Relaxed structures from a DFT study of the P vacancy at the antiphase boundary on (110) in InP (F-43m)

They can include metastable forms and reference structures, such as a clean host or a free molecule. Learned potentials proposed many of the starting structures, and made any amorphous part.

A guest at one site (In96P95, charge +1), relaxed in r2SCAN:
191
Lattice="0 11.8138 0 -12.5304 0 0 0 0 33.4291" pbc="T T T"
P -8.415 4.774 1.019
P -4.227 4.792 1.005
P -12.526 10.669 1.002
P -8.361 10.68 1.01
P -4.156 10.655 1.007
In -2.376 3.096 1.118
In -6.34 3.275 1.097
In -10.439 9.198 1.127
In -6.266 9.205 1.092
In -2.065 9.174 1.124
In -10.728 3.592 1.21
In -12.376 5.932 2.809
In -12.487 0.328 3.082
In -4.196 0.298 3.1
In -8.379 0.368 3.071
P -10.462 1.871 3.15
In -8.309 6.26 3.088
In -4.127 6.26 3.106
P -1.931 7.564 3.103
P -6.262 1.803 3.186
P -2.077 1.778 3.227
P -10.449 7.651 3.154
P -6.222 7.726 3.18
P -12.505 4.753 5.098
P -8.347 4.762 5.149
P -4.116 10.614 5.141
P -12.511 10.658 5.142
P -8.363 10.67 5.126
P -4.169 4.762 5.155
In -2.015 9.116 5.209
In -10.434 3.278 5.3
In -6.262 3.301 5.286
In -2.071 3.321 5.307
In -10.44 9.17 5.253
In -6.257 9.22 5.275
In -12.514 0.164 7.336
In -8.338 0.158 7.329
In -4.145 0.154 7.323
P -6.243 1.694 7.339
In -12.506 6.077 7.293
In -8.331 6.079 7.337
In -4.172 6.086 7.341
P -10.421 7.614 7.348
P -2.07 7.602 7.339
P -10.422 1.699 7.361
P -2.069 1.708 7.35
P -6.254 7.632 7.351
P -10.424 2.688 9.345
P -6.247 2.674 9.332
P -2.075 2.692 9.338
In -12.513 4.221 9.343
P -10.428 8.596 9.337
P -6.251 8.599 9.347
P -2.072 8.592 9.326
In -8.332 4.221 9.366
In -4.169 4.224 9.367
In -12.517 10.129 9.369
In -8.339 10.131 9.371
In -4.16 10.129 9.367
In -10.431 1.116 11.439
In -6.252 1.111 11.434
In -2.075 1.118 11.434
In -10.427 7.021 11.43
In -6.253 7.021 11.437
In -2.077 7.022 11.425
P -12.518 5.557 11.52
P -8.34 5.554 11.541
P -4.165 5.555 11.541
P -12.519 11.464 11.542
P -8.343 11.464 11.544
P -4.161 11.463 11.54
P -10.433 2.617 13.526
P -6.255 2.614 13.522
P -2.078 2.617 13.522
P -10.433 8.52 13.521
P -6.255 8.523 13.525
P -2.078 8.52 13.518
In -12.521 4.092 13.61
In -8.343 4.088 13.624
In -4.168 4.089 13.624
In -12.521 9.994 13.622
In -8.345 9.995 13.624
In -4.166 9.995 13.622
In -10.436 1.143 15.625
In -6.258 1.141 15.622
In -2.08 1.143 15.622
In -10.435 7.049 15.622
In -6.258 7.05 15.624
In -2.081 7.049 15.62
P -12.524 5.574 15.69
P -8.346 5.574 15.698
P -4.17 5.575 15.697
P -12.524 11.48 15.697
P -8.348 11.482 15.698
P -4.169 11.481 15.696
P -10.438 2.625 17.716
P -6.261 2.624 17.712
P -2.084 2.625 17.713
P -10.438 8.531 17.713
P -6.261 8.533 17.714
P -2.084 8.531 17.711
In -12.527 4.1 17.786
In -8.349 4.099 17.79
In -4.173 4.099 17.79
In -12.526 10.006 17.79
In -8.351 10.007 17.791
In -4.172 10.006 17.789
In -10.441 1.147 19.793
In -6.264 1.145 19.789
In -2.087 1.146 19.79
In -10.441 7.053 19.79
In -6.265 7.054 19.791
In -2.087 7.053 19.789
P -8.353 5.58 19.888
P -4.176 5.58 19.887
P 0.001 5.579 19.886
P -8.354 11.487 19.889
P -4.175 11.486 19.887
P 0.001 11.486 19.888
P -10.444 2.621 21.874
P -6.267 2.62 21.868
P -2.091 2.622 21.869
P -10.445 8.528 21.871
P -6.268 8.529 21.87
P -2.089 8.528 21.869
In -8.355 4.087 21.98
In -4.18 4.087 21.978
In -0.002 4.086 21.978
In -8.356 9.995 21.982
In -4.178 9.994 21.979
In -0.002 9.995 21.981
In -6.27 1.296 24.045
In -2.095 1.296 24.045
In -10.446 7.2 24.045
In -6.271 7.203 24.046
In -2.094 7.2 24.044
In -10.447 1.297 24.052
P -8.358 5.665 24.074
P -4.183 5.667 24.071
P -0.005 5.664 24.078
P -8.36 11.575 24.077
P -4.182 11.573 24.073
P -0.005 11.575 24.077
In -10.442 3.149 26.091
In -6.272 3.153 26.077
In -2.105 3.153 26.078
P -8.359 4.693 26.068
P -4.188 4.699 26.067
P -0.007 4.681 26.068
In -10.449 9.058 26.075
In -6.276 9.061 26.078
In -2.094 9.059 26.073
P -8.363 10.598 26.069
P -4.183 10.595 26.064
P -0.006 10.597 26.069
In -4.184 0.362 28.14
In -0.003 0.363 28.147
In -8.36 6.273 28.145
In -4.2 6.292 28.134
In -0.008 6.282 28.126
In -8.367 0.362 28.151
P -10.452 1.834 28.287
P -6.275 1.822 28.262
P -2.094 1.828 28.268
P -10.449 7.743 28.273
P -2.098 7.742 28.27
P -6.288 7.762 28.279
P -8.364 4.774 30.243
P -4.208 4.777 30.223
P -0.007 4.751 30.242
In -6.288 3.286 30.335
In -2.13 3.315 30.325
In -10.44 9.236 30.328
In -2.094 9.225 30.334
P -8.379 10.739 30.296
P -4.19 10.686 30.251
P -0.005 10.701 30.267
In -10.434 3.28 30.378
In -6.299 9.232 30.359
In -12.508 6.434 32.113
In -8.331 6.22 32.349
In -4.201 6.234 32.31
In -4.206 0.326 32.353
In -12.5 0.361 32.366
In -8.429 0.419 32.407
P -6.284 1.821 32.428
P -2.088 1.819 32.401
P -10.398 7.745 32.434
P -6.269 7.731 32.426
P -2.113 7.719 32.436
P -10.516 1.96 32.557

A guest at one site (In96P95, charge +1), relaxed in r2SCAN:
191
Lattice="0 11.8138 0 -12.5304 0 0 0 0 33.4291" pbc="T T T"
In -10.446 3.323 0.992
P -8.354 4.794 1.004
P -4.18 4.807 1.022
P -0.007 4.794 1.004
P -8.355 10.685 1.013
P -4.18 10.688 0.997
P -0.005 10.686 1.015
In -6.26 3.318 1.071
In -2.1 3.317 1.072
In -10.446 9.213 1.076
In -6.265 9.214 1.066
In -2.095 9.213 1.067
In -8.319 0.337 3.093
In -4.18 0.332 3.081
In -0.041 0.335 3.096
P -10.445 1.777 3.074
In -8.342 6.311 3.053
In -4.179 6.289 3.102
In -0.018 6.31 3.054
P -6.255 1.827 3.167
P -2.105 1.827 3.168
P -10.446 7.764 3.202
P -6.268 7.781 3.201
P -2.091 7.783 3.204
In -10.446 3.575 4.795
P -8.313 4.818 5.15
P -4.18 4.79 5.166
P -0.048 4.818 5.151
P -4.18 10.685 5.172
In -6.249 3.294 5.261
In -2.111 3.293 5.263
In -10.447 9.268 5.297
In -6.304 9.257 5.32
In -2.053 9.261 5.322
P -12.495 10.798 5.262
P -8.393 10.791 5.253
In -4.178 0.177 7.357
P -6.278 1.751 7.383
P -2.079 1.751 7.385
In -12.493 6.069 7.397
In -8.402 6.069 7.396
In -4.181 6.108 7.352
P -6.301 7.619 7.365
P -2.063 7.62 7.365
P -10.447 7.657 7.358
In -12.522 0.235 7.537
In -8.351 0.218 7.526
P -10.454 2.235 8.967
In -12.373 4.059 9.304
In -8.527 4.056 9.3
P -6.278 8.599 9.35
P -2.086 8.6 9.35
P -6.283 2.722 9.365
P -2.085 2.723 9.366
In -4.184 4.26 9.388
P -10.448 8.567 9.379
In -4.182 10.137 9.393
In -12.51 10.096 9.504
In -8.385 10.094 9.506
In -10.451 1.157 11.34
In -6.31 6.977 11.429
In -2.057 6.978 11.429
In -6.265 1.121 11.451
In -2.102 1.121 11.451
P -12.51 5.467 11.478
P -8.387 5.465 11.475
In -10.448 6.96 11.469
P -4.183 5.568 11.562
P -8.366 11.489 11.605
P -4.183 11.459 11.56
P -0.002 11.487 11.606
P -10.449 2.591 13.489
P -6.27 2.612 13.536
P -2.096 2.612 13.536
P -10.448 8.498 13.525
P -6.287 8.488 13.512
P -2.08 8.488 13.513
In -12.526 4.073 13.617
In -8.371 4.073 13.615
In -4.183 4.082 13.64
In -4.184 9.952 13.618
In -8.362 9.975 13.652
In -0.004 9.974 13.653
In -10.448 1.127 15.601
In -6.266 1.122 15.627
In -2.1 1.122 15.627
In -10.448 7.031 15.635
In -6.276 7.031 15.63
In -2.09 7.031 15.63
P -8.362 5.556 15.689
P -4.183 5.566 15.708
P -0.004 5.556 15.689
P -4.183 11.449 15.687
P -8.36 11.467 15.71
P -0.006 11.467 15.71
P -10.448 2.605 17.695
P -6.269 2.606 17.711
P -2.096 2.606 17.711
P -10.448 8.518 17.716
P -6.273 8.517 17.712
P -2.092 8.517 17.712
In -8.36 4.079 17.786
In -4.183 4.083 17.799
In -0.006 4.079 17.786
In -8.36 9.992 17.804
In -4.183 9.988 17.793
In -0.005 9.992 17.804
In -10.448 1.134 19.782
In -6.27 1.132 19.794
In -2.095 1.132 19.794
In -10.448 7.035 19.793
In -6.272 7.037 19.791
In -2.093 7.037 19.792
P -8.359 5.562 19.879
P -4.182 5.566 19.888
P -0.006 5.562 19.879
P -8.36 11.475 19.891
P -4.182 11.471 19.884
P -0.005 11.475 19.891
P -10.447 2.609 21.857
P -6.27 2.61 21.866
P -2.094 2.61 21.866
P -10.447 8.514 21.865
P -6.271 8.516 21.864
P -2.093 8.516 21.864
In -8.359 4.074 21.979
In -4.182 4.075 21.985
In -0.005 4.074 21.979
In -8.36 9.981 21.985
In -4.182 9.98 21.981
In -0.005 9.981 21.985
In -10.447 1.286 24.038
In -6.27 1.286 24.046
In -2.093 1.286 24.046
In -10.447 7.193 24.046
In -6.27 7.194 24.045
In -2.093 7.194 24.045
P -8.358 5.658 24.065
P -4.182 5.658 24.069
P -0.005 5.658 24.065
P -8.358 11.564 24.069
P -4.182 11.564 24.066
P -0.005 11.564 24.069
In -10.447 3.147 26.065
In -6.27 3.146 26.075
In -2.093 3.146 26.075
P -8.358 4.684 26.059
P -4.181 4.682 26.062
P -0.005 4.684 26.059
In -10.447 9.052 26.077
In -6.269 9.052 26.075
In -2.094 9.052 26.075
P -8.358 10.588 26.062
P -4.182 10.59 26.06
P -0.005 10.588 26.062
In -8.356 0.358 28.141
In -4.181 0.36 28.138
In -0.006 0.358 28.141
In -8.358 6.27 28.136
In -4.181 6.267 28.141
In -0.005 6.27 28.136
P -10.446 1.822 28.248
P -6.27 1.825 28.262
P -2.093 1.825 28.262
P -10.446 7.735 28.265
P -6.269 7.734 28.262
P -2.094 7.734 28.263
P -8.357 4.778 30.239
P -4.181 4.777 30.245
P -0.005 4.778 30.239
P -8.356 10.685 30.249
P -4.181 10.687 30.244
P -0.005 10.686 30.25
In -10.446 3.307 30.305
In -6.269 3.304 30.329
In -2.092 3.304 30.329
In -10.446 9.213 30.335
In -6.268 9.212 30.331
In -2.094 9.212 30.331
In -8.348 0.35 32.339
In -0.013 0.349 32.34
In -4.181 0.356 32.33
In -8.356 6.262 32.323
In -4.18 6.258 32.332
In -0.005 6.262 32.324
P -10.446 1.815 32.381
P -6.267 1.833 32.421
P -2.094 1.833 32.421
P -10.446 7.734 32.421
P -6.268 7.732 32.416
P -2.093 7.732 32.416

A guest at one site (In96P95, charge +1), relaxed in r2SCAN:
191
Lattice="0 11.8138 0 -12.5304 0 0 0 0 33.4291" pbc="T T T"
P -8.354 4.768 1.003
P -4.175 4.768 1.003
P -8.373 10.673 1.018
P -4.156 10.674 1.018
P 0.001 10.686 1.021
In -10.471 3.335 1.098
In -6.264 3.298 1.066
In -2.058 3.335 1.098
In -10.463 9.182 1.101
In -6.265 9.219 1.079
In -2.066 9.182 1.101
P 0.001 4.836 1.261
In -8.361 6.275 3.046
In -4.168 6.275 3.046
In -8.351 0.344 3.082
In -4.178 0.345 3.082
In 0.001 0.318 3.113
P -10.465 1.836 3.197
P -6.264 1.82 3.172
P -2.063 1.836 3.198
P -10.465 7.7 3.205
P -6.264 7.73 3.174
P -2.064 7.701 3.204
In 0 6.172 3.553
P -8.33 4.813 5.147
P -4.199 4.814 5.147
P -8.351 10.693 5.16
P -4.178 10.693 5.16
P 0.001 10.651 5.166
In -10.248 3.197 5.327
In -2.279 3.198 5.327
In -6.264 3.283 5.269
In -10.416 9.204 5.264
In -6.264 9.22 5.261
In -2.113 9.205 5.264
In 0.001 5.883 6.728
In 0.001 0.146 7.34
In -8.334 0.175 7.343
In -4.194 0.175 7.343
P -10.482 7.552 7.273
P -6.264 7.645 7.344
P -2.047 7.553 7.273
P -10.451 1.7 7.395
P -6.264 1.729 7.367
P -2.077 1.701 7.395
In -8.347 6.104 7.353
In -4.181 6.104 7.352
In 0.001 4.289 9.135
P -10.449 2.732 9.34
P -2.079 2.732 9.34
P -10.473 8.536 9.268
P -2.055 8.536 9.268
P -6.264 8.618 9.332
P -6.264 2.699 9.358
In -8.339 4.245 9.375
In -4.189 4.245 9.375
In -8.39 10.103 9.358
In -4.138 10.103 9.358
In 0.001 10.103 9.362
In -10.453 1.129 11.432
In -6.264 1.097 11.428
In -2.075 1.129 11.432
P 0.001 5.551 11.387
In -10.447 7.024 11.406
In -6.264 7.042 11.441
In -2.081 7.024 11.406
P -8.35 5.573 11.543
P -4.178 5.573 11.543
P -8.372 11.46 11.516
P -4.157 11.46 11.516
P 0.001 11.458 11.521
P -10.443 2.627 13.508
P -6.264 2.605 13.511
P -2.086 2.627 13.508
In 0.001 4.107 13.526
P -10.447 8.519 13.498
P -6.264 8.541 13.521
P -2.082 8.519 13.498
In -8.346 4.091 13.618
In -4.182 4.091 13.618
In -8.364 10.001 13.614
In -4.165 10.001 13.614
In 0.001 9.999 13.617
In -6.264 1.14 15.623
In -10.446 1.152 15.619
In -2.082 1.152 15.619
P 0.001 5.567 15.632
In -10.443 7.048 15.608
In -2.085 7.048 15.608
In -6.264 7.057 15.623
P -8.35 5.576 15.689
P -4.178 5.576 15.689
P -8.359 11.486 15.685
P -4.169 11.486 15.685
P 0.001 11.484 15.687
P -10.441 2.629 17.706
P -6.264 2.623 17.708
P -2.087 2.629 17.706
P -10.443 8.527 17.699
P -6.264 8.537 17.709
P -2.085 8.527 17.699
In -8.35 4.102 17.79
In -4.178 4.102 17.79
In 0.001 4.107 17.756
In -8.357 10.008 17.785
In -4.171 10.008 17.785
In 0.001 10.006 17.787
In -10.444 1.15 19.792
In -6.264 1.143 19.792
In -2.085 1.15 19.792
In -10.442 7.052 19.788
In -6.264 7.056 19.793
In -2.086 7.052 19.788
P -8.352 5.579 19.884
P -4.177 5.579 19.884
P 0.001 5.574 19.867
P -8.356 11.485 19.882
P -4.172 11.485 19.882
P 0.001 11.484 19.883
P -10.442 2.621 21.87
P -6.264 2.617 21.868
P -2.087 2.621 21.87
P -10.443 8.522 21.868
P -6.264 8.529 21.869
P -2.086 8.522 21.868
In -8.352 4.086 21.985
In -4.177 4.086 21.985
In 0.001 4.09 21.983
In -8.356 9.993 21.984
In -4.173 9.993 21.984
In 0.001 9.992 21.985
In -10.442 1.297 24.055
In -6.264 1.293 24.053
In -2.086 1.297 24.055
P -8.352 5.665 24.075
P -4.177 5.665 24.075
P 0.001 5.663 24.089
In -10.442 7.201 24.055
In -6.264 7.204 24.053
In -2.087 7.201 24.055
P -8.355 11.571 24.076
P -4.173 11.571 24.076
P 0.001 11.571 24.076
In -6.264 3.149 26.086
In -10.442 3.151 26.093
In -2.086 3.151 26.093
P -8.352 4.688 26.068
P -4.177 4.688 26.068
P 0.001 4.689 26.089
In -10.444 9.054 26.091
In -6.264 9.061 26.087
In -2.085 9.054 26.091
P -8.356 10.596 26.071
P -4.173 10.595 26.071
P 0.001 10.596 26.071
In -8.359 0.362 28.158
In -4.17 0.362 28.158
In 0.001 0.363 28.157
In -8.351 6.268 28.153
In -4.178 6.268 28.153
In 0.001 6.259 28.202
P -10.445 1.834 28.284
P -6.264 1.822 28.271
P -2.084 1.834 28.284
P -10.443 7.73 28.279
P -6.264 7.739 28.274
P -2.086 7.73 28.279
In -6.265 3.295 30.343
P -8.352 4.772 30.253
P -4.177 4.772 30.253
P 0.001 4.792 30.344
In -6.264 9.217 30.345
P -8.363 10.682 30.262
P -4.166 10.682 30.262
P 0.001 10.683 30.262
In -10.448 3.307 30.361
In -2.081 3.307 30.361
In -10.448 9.199 30.354
In -2.081 9.199 30.354
In -8.349 6.254 32.34
In -4.18 6.254 32.34
In -8.366 0.348 32.353
In -4.163 0.348 32.353
In 0.001 0.35 32.35
P -6.265 1.807 32.426
P -10.443 7.719 32.444
P -6.264 7.735 32.427
P -2.086 7.719 32.444
P -10.45 1.835 32.454
P -2.079 1.835 32.454
In 0.001 6.241 32.489

A guest at one site (In96P95, charge +1), relaxed in r2SCAN:
191
Lattice="0 11.8138 0 -12.5304 0 0 0 0 33.4291" pbc="T T T"
P -12.516 10.632 0.934
In -2.035 3.301 1.043
P -8.351 4.698 1.009
P -4.128 4.77 0.995
P -8.366 10.725 1.018
P -4.171 10.656 0.986
In -6.214 3.299 1.062
P -12.365 4.602 1.063
In -10.392 9.185 1.064
In -6.288 9.218 1.08
In -2.103 9.15 1.052
In -10.275 2.972 1.293
In -8.677 0.667 2.907
In -0.281 0.149 3.022
In -12.497 6.218 3.027
In -8.358 6.243 3.024
In -4.256 0.326 3.05
P -6.338 1.815 3.146
In -4.177 6.255 3.065
P -2.137 1.838 3.163
P -10.437 7.722 3.171
P -6.279 7.727 3.17
P -2.062 7.698 3.168
P -8.447 10.866 4.995
P -8.314 4.789 5.131
P -4.181 4.782 5.143
P -0.023 4.766 5.134
P -4.2 10.694 5.137
In -6.244 3.276 5.247
In -10.411 9.251 5.238
In -6.36 9.319 5.191
P -12.528 10.702 5.168
In -2.114 3.293 5.293
In -2.115 9.21 5.25
In -10.423 3.535 5.611
In -8.345 0.168 7.284
In -4.201 0.187 7.334
P -6.279 1.734 7.346
In -8.345 6.132 7.343
In -4.223 6.131 7.314
In -0.012 6.121 7.343
P -2.108 7.647 7.341
P -10.448 7.662 7.323
P -6.295 7.708 7.3
In -0.047 0.204 7.36
P -10.45 1.699 7.407
P -2.119 1.739 7.367
P -6.278 2.715 9.334
P -2.114 2.737 9.346
P -10.449 8.618 9.327
P -6.281 8.622 9.324
P -2.099 8.616 9.336
P -10.454 2.727 9.371
In -8.357 4.26 9.374
In -4.207 4.276 9.361
In -0.017 4.262 9.382
In -0.008 10.144 9.378
In -8.363 10.158 9.351
In -4.19 10.155 9.368
In -6.273 1.141 11.434
In -2.105 1.147 11.438
In -10.451 7.049 11.435
In -6.277 7.05 11.431
In -2.102 7.046 11.441
In -10.452 1.133 11.46
P -8.364 5.582 11.545
P -4.19 5.583 11.543
P -8.362 11.487 11.525
P -4.186 11.485 11.54
P -0.015 11.49 11.54
P -0.01 5.585 11.551
P -10.449 2.635 13.535
P -6.273 2.631 13.523
P -2.097 2.633 13.528
P -10.45 8.543 13.52
P -6.273 8.542 13.519
P -2.097 8.541 13.525
In -8.359 4.105 13.627
In -4.186 4.106 13.625
In -0.009 4.105 13.631
In -8.36 10.015 13.615
In -4.184 10.015 13.625
In -0.009 10.015 13.625
In -10.446 1.151 15.633
In -6.27 1.152 15.625
In -2.093 1.152 15.628
In -10.446 7.061 15.623
In -6.27 7.061 15.622
In -2.093 7.059 15.627
P -8.358 5.586 15.698
P -4.182 5.585 15.696
P -0.004 5.586 15.701
P -8.357 11.49 15.691
P -4.181 11.491 15.699
P -0.005 11.491 15.698
P -10.443 2.628 17.718
P -6.266 2.627 17.712
P -2.089 2.628 17.714
P -10.443 8.534 17.712
P -6.266 8.534 17.711
P -2.089 8.534 17.714
In -8.354 4.102 17.792
In -4.178 4.102 17.791
In -0.001 4.102 17.795
In -8.354 10.008 17.788
In -4.178 10.008 17.793
In -0.001 10.008 17.792
In -10.439 1.141 19.795
In -6.262 1.14 19.79
In -2.086 1.141 19.792
In -10.439 7.047 19.79
In -6.263 7.048 19.789
In -2.085 7.047 19.792
P -12.527 5.574 19.89
P -8.351 5.574 19.888
P -4.174 5.574 19.886
P -12.528 11.481 19.888
P -8.351 11.48 19.884
P -4.174 11.481 19.888
P -10.436 2.609 21.872
P -6.258 2.609 21.867
P -2.082 2.609 21.868
P -10.435 8.514 21.868
P -6.259 8.515 21.867
P -2.081 8.515 21.87
In -12.524 4.074 21.984
In -8.347 4.074 21.981
In -4.17 4.074 21.979
In -12.523 9.98 21.98
In -8.347 9.98 21.977
In -4.17 9.98 21.982
In -6.254 1.276 24.044
In -2.078 1.276 24.044
In -10.431 7.182 24.047
In -6.255 7.183 24.045
In -2.077 7.182 24.048
In -10.431 1.277 24.05
P -12.519 5.645 24.077
P -8.343 5.645 24.072
P -4.166 5.648 24.068
P -12.519 11.555 24.068
P -8.343 11.555 24.064
P -4.165 11.553 24.07
In -10.428 3.125 26.09
In -6.249 3.125 26.079
In -2.076 3.125 26.078
P -12.517 4.661 26.066
P -8.339 4.662 26.061
P -4.163 4.664 26.056
In -10.428 9.037 26.077
In -6.253 9.037 26.077
In -2.073 9.035 26.081
P -12.517 10.574 26.058
P -8.341 10.574 26.054
P -4.163 10.57 26.06
In -12.513 0.338 28.138
In -8.335 0.336 28.134
In -4.156 0.323 28.149
In -8.336 6.241 28.141
In -4.16 6.24 28.136
In -12.512 6.238 28.151
P -10.423 1.8 28.277
P -6.243 1.795 28.262
P -2.074 1.8 28.263
P -10.425 7.703 28.257
P -6.247 7.704 28.257
P -2.07 7.702 28.262
P -8.331 4.745 30.241
P -4.164 4.756 30.242
P -12.508 10.646 30.233
P -8.329 10.635 30.218
P -4.148 10.631 30.249
In -6.243 3.268 30.333
In -2.077 3.28 30.329
P -12.509 4.74 30.255
In -10.421 9.168 30.331
In -6.245 9.163 30.336
In -2.052 9.156 30.346
In -10.418 3.277 30.353
In -12.509 0.347 32.288
In -8.34 0.296 32.296
In -4.169 0.323 32.317
In -8.346 6.198 32.344
In -4.164 6.241 32.328
P -10.41 1.784 32.433
P -6.254 1.793 32.416
P -2.077 1.796 32.41
In -12.454 6.143 32.394
P -2.026 7.648 32.426
P -10.419 7.691 32.423
P -6.267 7.703 32.438

A guest at one site (In96P95, charge +1), relaxed in r2SCAN:
191
Lattice="0 11.8138 0 -12.5304 0 0 0 0 33.4291" pbc="T T T"
P -8.302 4.792 1.004
P -4.114 4.773 1.018
P -8.372 10.654 1.006
P -4.167 10.68 1.009
P -0.002 10.669 1.001
In -10.153 3.096 1.117
In -6.189 3.275 1.096
In -10.464 9.174 1.123
In -6.263 9.204 1.091
In -2.089 9.197 1.126
In -1.802 3.591 1.209
In -0.151 5.931 2.806
In -8.333 0.298 3.099
In -0.041 0.327 3.08
In -4.15 0.368 3.07
P -2.067 1.87 3.149
In -8.401 6.259 3.105
In -4.22 6.259 3.086
P -10.597 7.563 3.103
P -10.452 1.777 3.226
P -6.266 1.803 3.185
P -2.078 7.65 3.152
P -6.307 7.725 3.178
P -4.182 4.761 5.148
P -0.024 4.753 5.097
P -8.412 10.614 5.14
P -4.165 10.669 5.125
P -0.017 10.658 5.141
P -8.36 4.761 5.154
In -10.513 9.116 5.208
In -10.458 3.321 5.305
In -6.267 3.3 5.285
In -2.095 3.278 5.298
In -6.272 9.219 5.274
In -2.088 9.169 5.252
In -8.383 0.154 7.322
In -4.19 0.157 7.328
In -0.014 0.163 7.335
P -10.459 1.707 7.349
P -6.285 1.693 7.338
In -8.356 6.085 7.34
In -4.197 6.078 7.335
In -0.022 6.077 7.291
P -10.458 7.601 7.337
P -2.107 7.613 7.346
P -2.107 1.698 7.36
P -6.274 7.631 7.35
P -10.453 2.691 9.336
P -6.281 2.673 9.331
P -2.104 2.687 9.343
In -0.016 4.22 9.341
P -10.457 8.592 9.324
P -6.278 8.599 9.346
P -2.1 8.595 9.336
In -8.359 4.223 9.366
In -4.196 4.22 9.365
In -8.368 10.129 9.366
In -4.189 10.131 9.37
In -0.011 10.128 9.368
In -10.453 1.117 11.433
In -6.276 1.111 11.432
In -2.098 1.116 11.437
In -10.451 7.021 11.424
In -6.275 7.021 11.436
In -2.101 7.02 11.429
P -8.363 5.555 11.54
P -4.189 5.553 11.54
P -0.01 5.556 11.518
P -8.367 11.462 11.539
P -4.185 11.463 11.543
P -0.009 11.463 11.54
P -10.45 2.616 13.521
P -6.273 2.613 13.521
P -2.095 2.616 13.524
P -10.45 8.519 13.517
P -6.273 8.522 13.523
P -2.096 8.519 13.519
In -8.361 4.088 13.622
In -4.185 4.087 13.623
In -0.007 4.092 13.609
In -8.363 9.994 13.621
In -4.183 9.994 13.623
In -0.007 9.994 13.621
In -10.448 1.142 15.621
In -6.271 1.141 15.621
In -2.093 1.142 15.624
In -10.447 7.048 15.619
In -6.27 7.049 15.623
In -2.094 7.048 15.621
P -8.359 5.574 15.696
P -4.182 5.574 15.697
P -0.005 5.573 15.688
P -8.36 11.481 15.695
P -4.181 11.481 15.697
P -0.005 11.48 15.696
P -10.445 2.624 17.712
P -6.268 2.623 17.711
P -2.091 2.624 17.714
P -10.445 8.53 17.71
P -6.268 8.532 17.713
P -2.091 8.53 17.712
In -8.356 4.099 17.788
In -4.18 4.099 17.789
In -0.003 4.1 17.784
In -8.357 10.006 17.787
In -4.179 10.006 17.789
In -0.003 10.005 17.789
In -10.443 1.146 19.788
In -6.265 1.144 19.787
In -2.088 1.146 19.792
In -10.442 7.052 19.788
In -6.265 7.053 19.79
In -2.088 7.053 19.789
P -8.353 5.58 19.886
P -4.177 5.579 19.887
P 0 5.579 19.885
P -8.354 11.486 19.886
P -4.176 11.486 19.888
P 0 11.486 19.887
P -10.439 2.621 21.868
P -6.262 2.619 21.867
P -2.086 2.62 21.873
P -10.44 8.527 21.868
P -6.262 8.529 21.869
P -2.085 8.527 21.869
In -12.528 4.086 21.977
In -8.35 4.086 21.976
In -4.175 4.086 21.978
In -12.528 9.995 21.98
In -8.351 9.993 21.977
In -4.173 9.995 21.981
In -10.435 1.295 24.044
In -6.26 1.296 24.044
In -10.436 7.2 24.042
In -6.259 7.203 24.044
In -2.084 7.199 24.044
In -2.083 1.297 24.051
P -12.525 5.664 24.077
P -8.346 5.666 24.069
P -4.172 5.664 24.072
P -12.524 11.575 24.075
P -8.348 11.572 24.071
P -4.17 11.574 24.076
In -2.087 3.149 26.09
In -10.425 3.152 26.077
In -6.258 3.152 26.076
P -12.523 4.681 26.066
P -8.342 4.698 26.066
P -4.171 4.692 26.067
In -10.436 9.059 26.072
In -6.254 9.06 26.076
In -2.081 9.057 26.074
P -12.524 10.597 26.067
P -8.347 10.594 26.063
P -4.167 10.597 26.068
In -12.526 0.362 28.146
In -8.345 0.362 28.138
In -4.162 0.361 28.149
In -12.521 6.282 28.125
In -8.33 6.292 28.133
In -4.17 6.272 28.144
P -10.436 1.828 28.267
P -6.255 1.822 28.261
P -2.078 1.834 28.286
P -10.432 7.742 28.269
P -2.08 7.742 28.272
P -6.242 7.762 28.278
P -12.522 4.751 30.241
P -8.321 4.776 30.221
P -4.166 4.773 30.241
P -8.34 10.686 30.25
In -10.4 3.314 30.324
In -6.242 3.286 30.333
In -10.435 9.224 30.332
In -2.089 9.236 30.327
P -12.524 10.701 30.266
P -4.15 10.739 30.295
In -2.095 3.28 30.377
In -6.23 9.232 30.358
In -0.022 6.434 32.113
In -8.328 6.234 32.309
In -4.198 6.219 32.348
In -8.324 0.325 32.352
In -4.1 0.418 32.406
In -0.03 0.361 32.365
P -10.441 1.819 32.401
P -6.245 1.821 32.427
P -10.416 7.719 32.434
P -6.26 7.731 32.425
P -2.132 7.744 32.433
P -2.013 1.959 32.555
